Relaxed surfaces of Pd2GaSn3 (R-3m)

Miller indices refer to the conventional cell with roughly a = 4.5 Å, c = 44.8 Å. A slab's termination, or an adsorbate's site, needn't be the most stable one. Unless it was free, the lattice is the bulk crystal's, which may come from another functional.

A (0001) slab (2 Ga, 4 Pd and 6 Sn atoms), relaxed in r2SCAN with the first 6 atoms held:
12
Lattice="4.4656 0 0 -2.2328 3.8673 0 0 0 27.2585" pbc="T T F"
Sn 0 2.578 10.991
Pd 2.233 1.289 11.976
Sn 0 0 12.932
Ga 2.233 1.289 14.798
Pd 0 0 15.555
Ga 0 2.578 16.311
Sn 0 0 7.18
Pd 0 2.578 8.247
Sn 2.233 1.289 9.067
Sn 0 0 18.211
Pd 0 2.578 18.973
Sn 2.233 1.289 20.042

A (10-14) slab (6 Ga, 12 Pd and 18 Sn atoms), relaxed in r2SCAN:
36
Lattice="4.4656 0 0 0 15.7033 0 0 0 23.5242" pbc="T T F"
Sn 0 5.286 7.057
Sn 2.233 9.362 7.108
Sn 2.233 1.246 7.305
Ga 0 13.312 7.792
Pd 2.233 6.67 8.045
Pd 0 2.627 8.111
Pd 0 10.636 8.187
Pd 2.233 14.527 8.484
Sn 2.233 4.008 8.848
Sn 0 7.975 8.889
Ga 0 0.083 9.036
Sn 2.233 11.902 9.102
Sn 0 2.509 10.811
Sn 2.233 6.551 10.765
Sn 0 10.517 10.911
Ga 2.233 14.503 11.001
Pd 2.233 3.889 11.624
Pd 0 0 11.762
Pd 0 7.852 11.762
Pd 2.233 11.815 11.9
Ga 2.233 1.2 12.523
Sn 0 5.187 12.613
Sn 0 13.194 12.713
Sn 2.233 9.152 12.76
Sn 2.233 3.802 14.422
Ga 0 15.62 14.489
Sn 0 7.728 14.636
Sn 2.233 11.695 14.677
Pd 2.233 1.176 15.04
Pd 0 5.067 15.337
Pd 0 13.076 15.413
Pd 2.233 9.033 15.479
Ga 0 2.391 15.732
Sn 2.233 14.457 16.219
Sn 2.233 6.341 16.416
Sn 0 10.418 16.467

A (1 0 -1 10) slab (8 Ga, 16 Pd and 24 Sn atoms), relaxed in r2SCAN:
48
Lattice="4.4656 0 0 0 19.6516 0 0 0 26.4773" pbc="T T F"
Sn 0 2.004 7.269
Pd 2.233 3.485 7.676
Sn 0 5.134 7.757
Sn 0 8.111 8.257
Pd 2.233 9.69 8.862
Sn 0 11.429 9.028
Ga 2.233 18.439 8.997
Pd 0 0.179 9.245
Ga 2.233 1.532 9.388
Sn 0 14.455 9.751
Sn 2.233 4.545 10.079
Pd 2.233 16.077 10.325
Pd 0 6.073 10.415
Sn 2.233 7.649 10.57
Sn 0 17.595 10.736
Sn 2.233 10.845 11.269
Ga 0 1.153 11.576
Pd 0 12.388 11.795
Pd 2.233 2.563 11.852
Sn 2.233 13.962 12.05
Ga 0 3.981 12.23
Sn 0 7.101 12.917
Sn 2.233 17.016 12.937
Pd 2.233 8.715 13.112
Pd 0 18.547 13.365
Sn 0 10.246 13.54
Sn 2.233 0.51 13.56
Ga 2.233 3.63 14.247
Sn 0 13.3 14.427
Pd 0 5.047 14.625
Pd 2.233 14.874 14.682
Ga 2.233 6.458 14.902
Sn 0 16.417 15.208
Sn 2.233 9.667 15.741
Sn 0 19.614 15.907
Pd 2.233 1.538 16.062
Pd 0 11.185 16.152
Sn 0 3.066 16.398
Sn 2.233 12.807 16.726
Ga 0 6.079 17.09
Pd 2.233 7.431 17.232
Sn 2.233 15.833 17.45
Ga 0 8.823 17.48
Pd 0 17.572 17.615
Sn 2.233 19.151 18.22
Sn 2.233 2.477 18.72
Pd 0 4.125 18.802
Sn 2.233 5.607 19.208

A (10-17) slab (8 Ga, 16 Pd and 24 Sn atoms), relaxed in r2SCAN with the first 18 atoms held:
48
Lattice="4.4656 0 0 -2.2328 17.3619 0 0 0 27.7891" pbc="T T F"
Sn 2.233 7.249 11.637
Pd 2.233 2.01 11.807
Sn 0 14.133 11.976
Ga 0 3.326 12.515
Pd 2.233 15.645 12.565
Sn 2.233 10.173 12.876
Sn 0 17.132 13.17
Pd 0 11.696 13.459
Sn 0 6.26 13.748
Sn 2.233 13.219 14.041
Ga 2.233 2.704 14.403
Pd 2.233 7.747 14.352
Sn 0 9.259 14.941
Pd 0 4.02 15.111
Sn 2.233 16.143 15.28
Ga 2.233 5.336 15.819
Pd 2.233 0.293 15.869
Sn 0 12.183 16.18
Sn -0.001 2.236 7.243
Pd 2.233 3.647 7.921
Sn 0 5.244 8.289
Ga -0.001 16.12 8.406
Sn 2.232 11.949 8.6
Pd -0.002 0.064 8.831
Ga 2.23 1.416 9.21
Pd 0.001 13.478 9.345
Sn 0 8.055 9.392
Sn 2.233 14.929 9.831
Pd 2.233 9.561 10.156
Sn 2.233 4.307 10.464
Sn 0 11.104 10.691
Pd 0 5.715 11.114
Ga 0 0.741 11.264
Sn -0.001 1.77 16.457
Pd 2.232 13.739 16.713
Sn 2.234 8.41 17.055
Sn -0.001 15.197 17.372
Pd 0.001 9.895 17.648
Ga 0.001 4.645 17.757
Pd 2.233 5.994 18.226
Sn 2.234 11.418 18.447
Sn 2.233 0.884 18.611
Ga 0.001 7.321 18.645
Pd -0.001 2.372 19.104
Sn 2.233 14.272 19.574
Sn 2.232 3.807 19.773
Pd 0 15.88 19.906
Sn 2.233 17.354 20.655
